Relaxed point defects in RbAuSnSe3 (P4cc)

Each is one defect in a periodic cell, named by the atoms that it adds and removes. Nearby atoms may have rearranged, and its site needn't be the most stable one. Unless it was free, the lattice is the bulk crystal's, which may come from another functional.

Au in place of one Se atom (Au17Rb16Se47Sn16, charge -1), relaxed in r2SCAN+rVV10:
96
Lattice="8.4687 8.4687 0 -8.4687 8.4687 0 0 0 19.9751" pbc="T T T"
Rb -0.03 8.449 0.037
Sn 0.039 4.219 0.258
Sn -4.287 8.51 0.276
Sn 4.226 8.451 0.29
Sn 0.031 12.711 0.265
Rb -4.227 4.232 0.987
Rb -4.206 12.722 0.984
Se 1.293 2.806 2.049
Se -1.248 5.611 2.044
Se -5.702 7.231 2.036
Se -2.843 9.746 2.048
Se 5.662 9.727 2.048
Se 1.282 11.275 2.033
Se -1.241 14.129 2.032
Se 2.808 7.192 2.071
Sn -4.259 8.462 3.842
Sn 4.237 8.467 3.849
Sn 0.02 12.698 3.826
Sn 0.023 4.212 3.85
Rb -0.017 8.452 3.999
Rb 0.007 16.915 3.978
Se -2.781 6.842 5.091
Se -1.496 2.723 5.224
Se 1.538 5.713 5.216
Se 5.721 6.913 5.189
Se -5.735 10.02 5.177
Se 2.749 10.01 5.197
Se -1.523 11.215 5.171
Se 1.577 14.17 5.171
Rb -4.198 4.234 6.881
Au -2.627 8.471 6.91
Rb -4.224 12.667 6.862
Au -5.752 8.389 7.003
Au 5.792 8.496 7.044
Au 0.061 11.147 7.032
Au -0.016 14.228 7.019
Au 0.067 2.691 7.104
Au 0.003 5.707 7.118
Au 2.699 8.434 7.058
Se -2.664 10.102 8.701
Se -5.557 6.804 8.834
Se 2.79 6.88 8.941
Se 5.728 10.056 8.921
Se 1.637 11.244 8.901
Se -1.582 14.143 8.891
Se 1.593 2.786 9.013
Se -1.52 5.586 9.023
Rb -8.37 8.41 9.98
Rb -0.058 8.453 9.98
Sn -4.484 8.829 10.22
Sn 0.013 12.679 10.219
Sn 4.25 8.486 10.263
Sn 0.008 4.154 10.476
Rb -4.229 12.689 10.887
Rb -4.186 4.366 10.965
Se -2.872 7.375 11.947
Se 5.631 7.177 12.042
Se 2.852 9.781 12.03
Se -1.276 11.263 11.99
Se 1.278 14.089 12.018
Se -1.354 2.737 12.184
Se 1.26 5.448 12.326
Se -5.656 10.292 12.829
Rb 0.041 8.414 13.793
Sn 4.229 8.476 13.815
Sn -4.078 8.572 13.845
Sn 0.012 12.64 13.776
Rb -0.043 16.807 13.869
Sn -0.159 4.061 14.142
Au 1.73 2.363 15.022
Se 1.585 11.177 15.126
Se -1.626 5.886 15.223
Se 2.753 6.929 15.183
Se -5.647 7.061 15.198
Se 5.743 9.976 15.211
Se -1.528 14.113 15.153
Se -2.509 9.98 15.3
Au -0.199 2.954 16.719
Rb -4.216 12.653 16.747
Rb 4.203 12.725 16.802
Au -5.765 8.805 16.899
Au 2.682 8.503 17.037
Au 0.038 11.134 17.014
Au 0.062 14.197 16.996
Au -0.005 5.921 17.051
Au -2.606 8.379 17.113
Au 5.756 8.39 17.051
Se -1.54 2.812 18.821
Se 1.622 5.668 18.861
Se 5.652 6.83 18.916
Se 2.795 10.059 18.913
Se -5.67 10.199 18.903
Se -1.549 11.272 18.874
Se 1.624 14.149 18.871
Se -2.894 6.83 18.964
Rb 0.002 0.005 19.94

Au in place of one Se atom (Au17Rb16Se47Sn16, charge -3), relaxed in r2SCAN+rVV10:
96
Lattice="8.4687 8.4687 0 -8.4687 8.4687 0 0 0 19.9751" pbc="T T T"
Rb -0.128 8.47 0.034
Sn -4.374 8.662 0.106
Sn -0.188 4.298 0.296
Sn 4.211 8.472 0.299
Sn -0.054 12.751 0.306
Rb -4.328 12.589 0.86
Rb 4.105 12.758 1.194
Se 1.173 2.835 2.003
Se 2.784 7.169 2.043
Se -5.766 7.266 2.066
Se 5.607 9.737 2.091
Se -2.766 9.758 2.115
Se 1.168 11.268 2.059
Se -1.371 14.116 2.075
Se -1.357 5.673 2.161
Sn -4.274 8.487 3.743
Sn 4.193 8.43 3.848
Sn -0.038 4.224 3.866
Sn -0.084 12.693 3.865
Rb -0.072 8.441 4.019
Rb 0.007 16.921 3.968
Se -2.855 6.865 5.109
Se -1.541 2.707 5.238
Se 1.547 5.692 5.194
Se 5.691 6.874 5.17
Se -5.726 10.017 5.175
Se 2.713 9.979 5.203
Se 1.5 14.163 5.188
Se -1.527 11.176 5.285
Rb -4.243 4.264 6.886
Au -2.655 8.495 6.923
Rb -4.246 12.647 6.882
Au -5.735 8.392 7.009
Au 5.766 8.469 7.013
Au 0.037 2.692 7.102
Au 0.011 5.731 7.092
Au 2.689 8.42 7.078
Au 0.111 11.138 7.089
Au -0.063 14.212 7.053
Se -2.683 10.105 8.742
Se -5.531 6.824 8.863
Se 5.721 10.047 8.87
Se -1.616 14.124 8.932
Se 1.598 2.823 8.974
Se -1.527 5.618 8.982
Se 2.814 6.889 8.975
Se 1.686 11.251 8.955
Rb -8.373 8.432 9.908
Rb -0.046 8.465 9.997
Sn 0.036 12.698 10.231
Sn 4.289 8.496 10.285
Sn -4.537 8.891 10.276
Sn 0.007 4.183 10.442
Rb -4.098 4.445 11.049
Rb -4.235 12.651 10.964
Se -2.812 7.509 11.924
Se 5.705 7.191 12.037
Se 1.339 14.141 11.96
Se -1.332 2.686 12.055
Se 2.928 9.808 12.068
Se -1.207 11.3 12.058
Se 1.259 5.497 12.231
Se -5.544 10.451 13.207
Rb -8.312 8.431 13.849
Rb 0.095 8.385 13.849
Sn 4.348 8.508 13.843
Sn 0.132 12.722 13.777
Sn -4.026 8.522 13.94
Sn -0.101 3.985 14.11
Se -5.474 6.62 14.877
Se -1.656 5.79 15.097
Se -1.403 14.235 15.116
Se 2.851 6.935 15.168
Se 5.893 9.992 15.242
Se 1.617 11.213 15.176
Au 1.73 2.495 15.363
Se -2.441 9.754 15.531
Au -5.928 8.239 16.64
Rb -4.023 12.702 16.645
Rb -4.189 4.251 16.915
Au -0.122 5.799 16.996
Au 2.753 8.496 17.029
Au 0.005 11.235 17.011
Au 0.134 14.317 17.007
Au 5.859 8.413 17.09
Au -0.173 2.76 17.159
Au -2.599 8.1 17.301
Se -6.207 10.304 17.884
Se 1.453 5.661 18.874
Se 2.754 10.043 18.913
Se -1.596 11.321 18.862
Se -1.852 2.852 19.011
Se 5.676 6.858 18.959
Se 1.589 14.17 18.957
Se -2.913 6.629 19.201
Rb 0.061 0.121 19.913

Au in place of one Se atom (Au17Rb16Se47Sn16, charge -2, atomic moments summing to 0.7 μB), loosely relaxed in r2SCAN+rVV10:
96
Lattice="8.4687 8.4687 0 -8.4687 8.4687 0 0 0 19.9751" pbc="T T T"
Rb -0.115 8.467 0.064
Sn -4.371 8.643 0.123
Sn -0.22 4.318 0.323
Sn 4.205 8.471 0.311
Sn -0.068 12.749 0.327
Rb -4.315 12.604 0.968
Rb 4.102 12.762 1.184
Se 1.154 2.835 1.994
Se -5.741 7.25 2.085
Se 2.782 7.178 2.062
Se -2.764 9.733 2.11
Se 5.609 9.746 2.091
Se 1.173 11.273 2.073
Se -1.363 14.123 2.105
Se -1.368 5.686 2.199
Sn -4.259 8.481 3.765
Sn -0.03 4.219 3.876
Sn 4.202 8.447 3.853
Sn -0.07 12.697 3.882
Rb -0.049 8.443 4.037
Rb -8.453 8.463 3.954
Se 1.598 5.677 5.158
Se -2.83 6.915 5.191
Se 5.707 6.911 5.193
Se -5.717 10.019 5.185
Se 2.724 10.01 5.192
Se 1.496 14.181 5.211
Se -1.519 2.709 5.268
Se -1.527 11.176 5.287
Rb -4.267 4.283 6.889
Rb -4.22 12.675 6.874
Au 0.041 5.754 7.031
Au -2.696 8.54 7.014
Au 5.759 8.516 7.025
Au 0.113 2.668 7.081
Au -5.744 8.439 7.054
Au 2.688 8.449 7.064
Au 0.099 11.136 7.101
Au -0.071 14.216 7.069
Se -2.691 10.165 8.825
Se -1.532 5.658 8.892
Se -5.561 6.916 8.949
Se 5.683 10.098 8.879
Se -1.629 14.129 8.942
Se 1.676 2.819 8.952
Se 2.826 6.913 8.953
Se 1.67 11.262 8.967
Rb -8.423 8.469 9.897
Rb -0.023 8.47 10.015
Sn 0.004 12.686 10.249
Sn 0.036 4.23 10.301
Sn 4.266 8.528 10.286
Sn -4.427 8.856 10.347
Rb -4.108 4.429 11.048
Rb -4.211 12.69 10.997
Se -1.253 2.752 11.986
Se 5.706 7.222 12.023
Se -2.774 7.464 11.959
Se 1.308 14.116 11.976
Se 1.281 5.634 12.059
Se 2.924 9.821 12.101
Se -1.223 11.271 12.075
Se -5.65 10.257 12.99
Rb -8.383 8.385 13.829
Sn 4.357 8.508 13.847
Sn 0.105 12.697 13.797
Sn 0.077 4.079 13.879
Rb 0.069 8.392 13.941
Sn -4.075 8.459 13.945
Se -5.473 6.5 14.808
Se -1.58 5.629 15.071
Se 2.858 6.921 15.147
Se -1.435 14.205 15.133
Se 5.886 9.99 15.249
Se 1.597 11.208 15.209
Au 1.656 2.516 15.273
Se -2.546 9.78 15.498
Au -6.029 8.131 16.515
Rb -4.052 12.762 16.741
Rb -4.192 4.23 16.932
Au -0.07 5.682 16.979
Au 2.754 8.464 17.026
Au -0.017 11.234 17.039
Au 0.126 14.316 17.01
Au 5.855 8.403 17.094
Au -0.104 2.679 17.341
Au -2.625 8.129 17.275
Se -6.208 10.234 17.688
Se 1.452 5.643 18.898
Se 2.745 10.021 18.903
Se -1.615 11.309 18.891
Se 5.682 6.863 18.979
Se 1.576 14.159 18.966
Se -1.89 2.859 19.054
Se -2.886 6.646 19.171
Rb 0.07 0.115 19.927

Au in place of one Rb atom (Au17Rb15Se48Sn16, charge +2), relaxed in r2SCAN+rVV10:
96
Lattice="8.4687 8.4687 0 -8.4687 8.4687 0 0 0 19.9751" pbc="T T T"
Rb 0.001 0 0.134
Sn 0.027 4.188 0.219
Sn -4.28 8.438 0.221
Rb 0.001 8.47 0.15
Sn 4.282 8.497 0.222
Sn -0.03 12.751 0.222
Rb 4.233 4.234 0.795
Rb 4.233 12.7 0.8
Se 1.415 2.705 1.888
Se -5.763 7.05 1.89
Se 5.767 9.885 1.891
Se -1.421 14.235 1.888
Se -1.227 5.47 2.134
Se 2.997 7.243 2.137
Se -2.999 9.694 2.135
Se 1.222 11.469 2.138
Sn 0.253 4.051 3.713
Sn -4.419 8.215 3.716
Sn 4.418 8.724 3.715
Sn -0.26 12.89 3.715
Rb -0.001 8.474 4.076
Au -0.002 0.001 4.852
Se -1.132 2.264 5.097
Se 6.207 7.337 5.101
Se -6.208 9.601 5.099
Se 1.129 14.678 5.094
Se 1.582 5.627 5.176
Se -2.842 6.886 5.179
Se 2.845 10.054 5.181
Se -1.588 11.317 5.181
Rb -4.233 4.237 6.921
Rb 4.231 4.241 6.921
Au -0.051 5.601 6.979
Au 2.868 8.42 6.984
Au -2.869 8.52 6.981
Au 0.05 11.341 6.98
Au 0.15 2.597 7.145
Au -5.874 8.321 7.148
Au 5.873 8.622 7.146
Au -0.148 14.347 7.145
Se -1.592 5.604 8.865
Se 2.867 6.879 8.868
Se -2.868 10.065 8.862
Se 1.595 11.337 8.863
Se 1.647 2.815 9.044
Se -5.653 6.824 9.045
Se 5.654 10.117 9.045
Se -1.645 14.127 9.044
Rb 0 8.471 9.929
Rb 0.002 0.001 10.144
Sn -0.017 4.241 10.333
Sn -4.228 8.489 10.335
Sn 4.229 8.454 10.339
Sn 0.021 12.701 10.332
Rb -4.232 4.237 11.14
Rb 4.237 4.237 11.139
Se -1.242 11.239 12.049
Se -1.262 2.822 12.101
Se 1.246 5.702 12.052
Se -2.764 7.225 12.051
Se 5.65 7.207 12.103
Se -5.645 9.735 12.103
Se 2.768 9.718 12.056
Se 1.267 14.117 12.101
Sn 0.017 4.265 13.859
Sn -4.2 8.455 13.86
Sn 4.205 8.485 13.861
Sn -0.012 12.673 13.858
Rb 0.002 8.469 13.979
Rb -8.466 8.468 14.063
Se 1.605 2.782 15.149
Se -5.685 6.864 15.148
Se -1.603 14.156 15.145
Se -1.552 5.725 15.198
Se 2.744 6.917 15.204
Se -2.736 10.019 15.203
Se 5.692 10.072 15.15
Se 1.553 11.21 15.2
Rb -4.232 12.701 16.837
Rb 4.234 12.701 16.839
Au 0.022 2.691 16.992
Au 0.03 5.808 17.045
Au -5.775 8.445 16.993
Au -2.656 8.434 17.048
Au 2.662 8.502 17.048
Au 5.779 8.49 16.994
Au -0.032 11.131 17.047
Au -0.024 14.247 16.992
Se -1.57 2.765 18.837
Se 5.702 6.898 18.837
Se -5.7 10.036 18.836
Se 1.567 14.172 18.837
Se 1.594 5.716 18.917
Se -2.751 6.87 18.918
Se 2.753 10.065 18.92
Se -1.595 11.223 18.92

Au in place of one Rb atom (Au17Rb15Se48Sn16, charge +1, atomic moments summing to 0.7 μB), relaxed in r2SCAN+rVV10:
96
Lattice="8.4687 8.4687 0 -8.4687 8.4687 0 0 0 19.9751" pbc="T T T"
Rb 0 0.001 0.247
Sn 0.032 4.207 0.244
Sn -4.263 8.434 0.244
Rb 0.001 8.47 0.159
Sn 4.265 8.503 0.245
Sn -0.036 12.733 0.245
Rb 4.233 4.234 0.829
Rb 4.233 12.702 0.833
Se 1.389 2.753 1.938
Se -5.72 7.078 1.937
Se 5.721 9.861 1.939
Se -1.393 14.186 1.939
Se -1.242 5.524 2.111
Se 2.95 7.231 2.114
Se -2.949 9.709 2.113
Se 1.237 11.417 2.113
Sn 0.171 4.088 3.755
Sn -4.386 8.296 3.756
Sn 4.386 8.644 3.757
Sn -0.175 12.852 3.757
Rb -0.002 8.471 4.069
Au -0.001 0.002 4.9
Se -1.205 2.339 5.112
Se 6.133 7.266 5.116
Se -6.134 9.674 5.115
Se 1.204 14.602 5.11
Se 1.574 5.653 5.167
Se -2.82 6.892 5.166
Se 2.819 10.047 5.169
Se -1.578 11.288 5.171
Rb -4.234 4.237 6.856
Rb 4.232 4.239 6.854
Au -0.032 5.63 6.995
Au 2.84 8.439 6.995
Au -2.842 8.501 6.99
Au 0.033 11.31 6.995
Au 0.16 2.598 7.118
Au -5.872 8.31 7.121
Au 5.871 8.632 7.121
Au -0.157 14.342 7.118
Se -1.592 5.606 8.868
Se 2.865 6.879 8.868
Se -2.865 10.063 8.861
Se 1.594 11.334 8.867
Se 1.655 2.815 9.023
Se -5.654 6.815 9.026
Se 5.655 10.128 9.024
Se -1.653 14.125 9.023
Rb 0 8.471 9.908
Rb 0.001 0.002 10.1
Sn -0.008 4.236 10.313
Sn -4.231 8.48 10.313
Sn 4.235 8.463 10.314
Sn 0.011 12.704 10.313
Rb -4.231 4.238 11.092
Rb 4.237 4.237 11.089
Se 1.251 5.697 12.044
Se -2.769 7.222 12.044
Se 2.774 9.721 12.046
Se -1.248 11.242 12.043
Se -1.255 2.819 12.09
Se 5.65 7.214 12.09
Se -5.646 9.728 12.09
Se 1.258 14.119 12.09
Sn 0.018 4.263 13.848
Sn -4.203 8.455 13.849
Sn -0.014 12.674 13.848
Sn 4.207 8.486 13.85
Rb 0.003 8.469 13.965
Rb -8.465 8.469 14.067
Se 1.606 2.786 15.147
Se -5.68 6.864 15.146
Se 5.688 10.073 15.148
Se -1.605 14.152 15.143
Se -1.551 5.724 15.19
Se 2.746 6.919 15.195
Se -2.739 10.018 15.194
Se 1.55 11.212 15.193
Rb -4.234 4.234 16.859
Rb -4.233 12.702 16.859
Au 0.033 2.7 17.001
Au 0.033 5.811 17.037
Au -5.767 8.435 17
Au -2.656 8.431 17.039
Au 2.663 8.505 17.04
Au 5.772 8.501 17.003
Au -0.036 11.128 17.039
Au -0.035 14.239 17
Se -1.548 2.765 18.854
Se 1.596 5.719 18.909
Se -2.749 6.869 18.91
Se 5.705 6.921 18.854
Se -5.704 10.014 18.853
Se 2.75 10.067 18.912
Se -1.598 11.219 18.911
Se 1.545 14.173 18.854

Au in place of one Sn atom (Au17Rb16Se48Sn15, charge -3), loosely relaxed in r2SCAN+rVV10:
96
Lattice="8.4687 8.4687 0 -8.4687 8.4687 0 0 0 19.9751" pbc="T T T"
Rb -0.031 0.161 0.054
Rb 0.033 8.302 0.053
Sn -4.233 8.462 0.296
Sn 4.237 8.472 0.264
Sn 0.003 12.7 0.303
Rb 4.06 4.198 1.001
Rb -4.048 4.266 0.999
Se 1.266 2.708 2.015
Se -1.282 5.779 2.033
Se -5.634 7.17 2.078
Se 2.826 7.198 2.055
Se 5.647 9.74 2.06
Se -2.834 9.76 2.075
Se 1.316 11.317 2.072
Se -1.312 14.094 2.064
Sn -0.002 4.242 3.529
Sn 4.235 8.468 3.828
Sn -0.002 12.706 3.833
Rb -0.006 0.07 3.903
Rb 0.008 8.403 3.906
Sn -4.231 8.464 3.855
Se -1.514 2.83 5.125
Se 1.525 5.642 5.12
Se 5.738 6.935 5.207
Se 2.734 10.001 5.21
Se -1.529 11.196 5.186
Se 1.521 14.217 5.192
Se -2.706 6.999 5.272
Se -5.754 9.939 5.263
Rb -4.182 4.237 6.788
Rb 4.182 4.233 6.79
Au 0.046 2.733 6.994
Au -0.034 5.738 6.991
Au 0.039 11.166 7.045
Au -0.051 14.243 7.049
Au -5.751 8.368 7.114
Au 2.689 8.415 7.054
Au 5.781 8.521 7.052
Au -2.718 8.57 7.122
Se 1.573 2.798 8.924
Se -1.568 5.678 8.917
Se 2.808 6.852 8.927
Se 5.66 10.081 8.926
Se 1.6 11.29 8.917
Se -1.609 14.121 8.923
Se -5.644 6.824 9.005
Se -2.828 10.117 9.008
Rb 0.011 8.469 9.999
Rb 8.458 8.472 10.001
Sn 0.002 4.24 10.314
Sn -4.236 8.469 10.333
Sn 4.235 8.466 10.286
Sn -0.002 12.704 10.294
Rb -4.213 4.218 10.978
Rb 4.21 4.247 10.983
Se 5.673 7.2 12.031
Se 2.791 9.728 12.028
Se -1.268 2.83 12.101
Se 1.27 5.647 12.105
Se -2.804 7.197 12.099
Se -5.672 9.737 12.099
Se -1.272 11.285 12.067
Se 1.27 14.12 12.068
Sn 0.002 4.236 13.934
Sn -4.24 8.466 13.877
Sn 4.221 8.452 13.862
Sn -0.002 12.701 13.865
Rb -0.014 0.012 14.041
Rb -0.001 8.46 14.025
Se -5.713 6.88 15.18
Se 2.709 6.922 15.234
Se -2.763 10.05 15.179
Se 5.716 10.022 15.189
Se 1.564 11.217 15.192
Se -1.569 14.185 15.192
Se 1.5 2.73 15.297
Se -1.49 5.737 15.307
Rb 4.213 4.258 16.912
Rb 4.26 12.675 16.91
Au -5.765 8.463 17.04
Au -2.706 8.464 17.038
Au -0.191 2.668 17.11
Au 0.217 5.794 17.108
Au 2.654 8.518 17.08
Au 5.799 8.458 17.063
Au -0.003 11.141 17.06
Au -0.002 14.258 17.059
Se -1.854 2.7 18.895
Se 1.867 5.766 18.902
Se -2.786 6.891 18.896
Se 5.708 6.867 18.917
Se -5.68 10.036 18.899
Se 2.762 10.096 18.942
Se -1.565 11.222 18.933
Se 1.566 14.179 18.927
Au 0.009 4.229 19.677

Au in place of one Sn atom (Au17Rb16Se48Sn15, charge -1), relaxed in r2SCAN+rVV10:
96
Lattice="8.4687 8.4687 0 -8.4687 8.4687 0 0 0 19.9751" pbc="T T T"
Sn -4.238 8.469 0.255
Sn 4.232 8.467 0.307
Sn -0.003 12.705 0.303
Au 0.001 4.238 0.432
Rb -4.181 12.706 0.876
Rb 4.178 12.698 0.879
Se -5.68 7.224 2.034
Se -2.796 9.715 2.034
Se 2.85 7.14 2.066
Se 5.613 9.794 2.068
Se 1.274 11.289 2.072
Se -1.28 14.119 2.072
Se 1.47 3.104 2.212
Se -1.47 5.363 2.21
Sn -4.238 8.47 3.809
Sn 4.232 8.467 3.838
Sn -0.003 12.705 3.847
Rb 0.017 0.055 3.857
Rb -0.022 8.416 3.855
Sn 0 4.234 3.962
Se -2.756 6.947 5.194
Se 5.75 6.944 5.182
Se -5.717 9.99 5.201
Se 2.716 9.991 5.184
Se -1.518 11.182 5.196
Se 1.516 14.226 5.194
Se -1.479 2.673 5.334
Se 1.477 5.799 5.331
Rb 4.228 4.243 6.809
Rb 4.238 12.696 6.809
Au -5.764 8.406 7.049
Au -2.706 8.528 7.045
Au 2.7 8.431 7.055
Au 5.768 8.504 7.052
Au 0.058 11.158 7.051
Au -0.058 14.249 7.051
Au 0.115 2.651 7.158
Au -0.114 5.816 7.158
Se -5.657 6.854 8.933
Se 2.81 6.868 8.93
Se -2.811 10.081 8.929
Se 5.659 10.068 8.927
Se 1.611 11.277 8.929
Se -1.612 14.131 8.929
Se 1.67 2.838 9.017
Se -1.669 5.627 9.016
Rb 0.007 0.01 9.99
Rb -0.005 8.457 9.99
Sn 0.001 4.233 10.327
Sn -4.232 8.467 10.287
Sn 4.237 8.468 10.289
Sn 0 12.704 10.277
Rb 4.243 4.247 10.995
Rb 4.226 12.689 10.996
Se -1.277 2.81 12.083
Se 1.278 5.657 12.081
Se -2.818 7.194 12.063
Se 5.664 7.203 12.056
Se -5.644 9.742 12.063
Se 2.809 9.732 12.056
Se -1.265 11.282 12.052
Se 1.265 14.128 12.052
Sn -4.232 8.467 13.84
Sn 4.236 8.467 13.846
Sn -0.001 12.706 13.834
Sn 0.001 4.235 13.872
Rb 0.041 8.473 13.946
Rb 8.433 8.468 13.948
Se 1.519 2.685 15.182
Se -1.513 5.787 15.183
Se -5.752 6.944 15.175
Se 2.768 6.894 15.187
Se -2.712 9.987 15.178
Se 5.702 10.043 15.184
Se 1.561 11.231 15.168
Se -1.566 14.182 15.165
Rb -4.274 4.285 16.811
Rb -4.192 12.65 16.809
Au -0.117 2.765 17.017
Au 0.127 5.71 17.015
Au -2.7 8.394 17.024
Au -5.77 8.539 17.021
Au 0.014 11.155 17.046
Au -0.023 14.26 17.048
Au 2.689 8.449 17.056
Au 5.78 8.491 17.055
Se -1.662 3.222 18.821
Se 1.666 5.251 18.823
Se -2.854 6.831 18.891
Se 5.72 6.92 18.916
Se 2.747 10.019 18.919
Se -5.622 10.104 18.886
Se -1.526 11.176 18.932
Se 1.52 14.232 18.931
Rb -0.05 0.329 19.935
Rb 0.045 8.144 19.93

Au in place of one Sn atom (Au17Rb16Se48Sn15, charge -2, atomic moments summing to 0.7 μB), loosely relaxed in r2SCAN+rVV10:
96
Lattice="8.4687 8.4687 0 -8.4687 8.4687 0 0 0 19.9751" pbc="T T T"
Rb -0.013 0.082 0.052
Rb 0.018 8.377 0.056
Sn -4.23 8.465 0.293
Sn 4.237 8.47 0.288
Sn 0.004 12.699 0.304
Rb 4.122 4.205 1.019
Rb -4.108 4.265 1.022
Se 1.222 2.757 1.902
Se -1.259 5.761 1.93
Se -5.639 7.183 2.072
Se 2.833 7.196 2.076
Se 5.642 9.741 2.077
Se -2.827 9.757 2.07
Se 1.304 11.307 2.077
Se -1.297 14.102 2.069
Sn -0.018 4.259 3.52
Sn -4.227 8.465 3.85
Sn 4.236 8.469 3.849
Sn 0 12.706 3.844
Rb 0 0.062 3.899
Rb 0.003 8.413 3.906
Se -1.51 2.829 5.092
Se 1.516 5.643 5.092
Se 5.748 6.946 5.22
Se -2.712 6.973 5.243
Se -5.745 9.966 5.229
Se 2.728 9.993 5.224
Se -1.529 11.197 5.195
Se 1.522 14.216 5.201
Rb -4.182 4.226 6.793
Rb 4.184 4.244 6.795
Au 0.04 2.737 6.974
Au -0.034 5.732 6.975
Au -5.758 8.39 7.083
Au 2.686 8.402 7.064
Au -2.713 8.548 7.094
Au 5.785 8.532 7.064
Au 0.044 11.165 7.053
Au -0.053 14.244 7.058
Se 1.563 2.792 8.906
Se -1.562 5.675 8.904
Se 2.802 6.847 8.941
Se 5.661 10.083 8.943
Se 1.605 11.286 8.926
Se -1.613 14.121 8.932
Se -5.65 6.841 8.97
Se -2.826 10.101 8.977
Rb 0.005 8.47 9.996
Rb 8.461 8.468 10.001
Sn 0 4.234 10.303
Sn -4.238 8.469 10.316
Sn 4.232 8.464 10.286
Sn -0.003 12.703 10.294
Rb -4.217 4.232 10.967
Rb 4.21 4.23 10.969
Se 2.804 9.735 12.048
Se -1.27 2.846 12.109
Se 1.268 5.626 12.108
Se -2.803 7.199 12.083
Se 5.651 7.195 12.057
Se -5.675 9.734 12.085
Se -1.273 11.285 12.067
Se 1.268 14.121 12.067
Sn 0.001 4.235 13.943
Sn -4.239 8.466 13.863
Sn 4.223 8.466 13.854
Sn -0.001 12.701 13.858
Rb -0.001 8.476 13.997
Rb 8.459 8.462 14.01
Se -5.708 6.878 15.172
Se 2.736 6.926 15.205
Se 5.71 10.023 15.182
Se -2.768 10.053 15.168
Se 1.562 11.227 15.195
Se -1.566 14.174 15.195
Se 1.463 2.706 15.333
Se -1.452 5.761 15.346
Rb -4.19 4.217 16.913
Rb 4.193 4.247 16.91
Au -5.763 8.457 17.032
Au -2.71 8.472 17.028
Au 2.671 8.497 17.071
Au 5.791 8.469 17.063
Au -0.015 11.151 17.055
Au 0.01 14.248 17.056
Au -0.182 2.684 17.183
Au 0.194 5.768 17.197
Se -2.785 6.902 18.888
Se 5.698 6.877 18.914
Se -5.678 10.028 18.892
Se 2.773 10.075 18.933
Se -1.579 11.244 18.927
Se 1.581 14.156 18.922
Se -1.825 2.685 18.989
Se 1.847 5.778 18.993
Au 0.026 4.214 19.759

Sn in place of one Se atom (Au16Rb16Se47Sn17, charge -2), relaxed in r2SCAN+rVV10:
96
Lattice="8.4687 8.4687 0 -8.4687 8.4687 0 0 0 19.9751" pbc="T T T"
Rb -0.002 8.449 0.002
Sn 0.007 4.219 0.304
Sn -4.215 8.461 0.261
Sn 4.261 8.479 0.317
Sn 0.035 12.697 0.322
Rb -4.209 4.255 1.015
Rb -4.209 12.681 1.006
Se -2.737 9.701 2.029
Se 5.712 9.771 2.045
Se 1.273 2.779 2.059
Se -1.225 5.637 2.099
Se -5.647 7.212 2.054
Se 2.9 7.201 2.143
Se 1.326 11.254 2.079
Se -1.227 14.099 2.133
Sn -4.168 8.452 3.805
Sn -0.053 4.116 3.874
Sn 4.337 8.543 3.869
Sn 0.082 12.661 3.871
Rb -8.362 8.487 4.005
Rb 0.102 8.319 4.057
Se -1.75 2.689 5.042
Se -5.592 10.094 5.089
Se -2.759 6.851 5.153
Se 2.789 10.012 5.235
Se -1.404 11.095 5.191
Se 1.585 14.164 5.246
Se 1.506 5.477 5.32
Se 5.842 7.046 5.254
Rb -3.964 12.762 6.694
Rb -4.203 4.213 6.94
Au -2.654 8.462 6.977
Au -5.791 8.583 7.017
Au -0.138 5.524 7.118
Au 2.76 8.407 7.071
Au 5.841 8.625 7.123
Au 0.143 11.057 7.081
Au -0.022 14.117 7.082
Au -0.345 2.146 7.161
Sn 1.828 2.685 8.512
Se -5.66 6.871 8.768
Se -2.738 10.057 8.814
Se 2.8 6.85 8.945
Se -1.623 13.939 8.921
Se -1.716 5.643 8.973
Se 5.626 10.12 9.047
Se 1.638 11.172 9.007
Rb -0.194 16.718 9.925
Rb -0.098 8.369 10.092
Sn 0.026 4.164 10.203
Sn -4.302 8.534 10.176
Sn 4.137 8.512 10.343
Sn -0.001 12.592 10.337
Se -6.174 10.048 11.047
Rb 4.224 4.307 11.065
Rb -4.18 4.392 11.118
Se 1.237 14.105 12.049
Se -1.323 2.844 12.108
Se 1.2 5.724 12.082
Se 5.594 7.244 12.106
Se -3.04 7.486 12.113
Se 2.767 9.803 12.138
Se -1.307 11.264 12.139
Sn -0.038 4.285 13.809
Sn -4.545 9.095 13.835
Rb -8.392 8.526 13.872
Sn 4.203 8.52 13.898
Sn -0.008 12.721 13.884
Rb -0.089 8.472 13.979
Se 1.514 2.809 15.195
Se -1.556 5.743 15.232
Se -5.618 7.014 15.157
Se 2.71 6.97 15.238
Se 1.569 11.234 15.19
Se -1.509 14.267 15.209
Se 5.754 9.997 15.259
Se -2.596 10.085 15.407
Rb -4.271 4.31 16.811
Rb 4.251 4.25 16.833
Au -0.065 2.729 17.046
Au -5.75 8.524 17.045
Au -0.02 11.177 17.043
Au 0.046 5.786 17.07
Au -2.615 8.407 17.14
Au 5.766 8.397 17.092
Au 2.677 8.546 17.087
Au 0.083 14.264 17.056
Se -1.627 2.819 18.925
Se 1.62 5.651 18.942
Se -5.643 10.093 18.93
Se -1.566 11.287 18.937
Se 1.627 14.139 18.944
Se -2.815 6.782 18.958
Se 5.655 6.826 18.957
Se 2.805 10.091 18.965
Rb -8.456 8.474 19.945
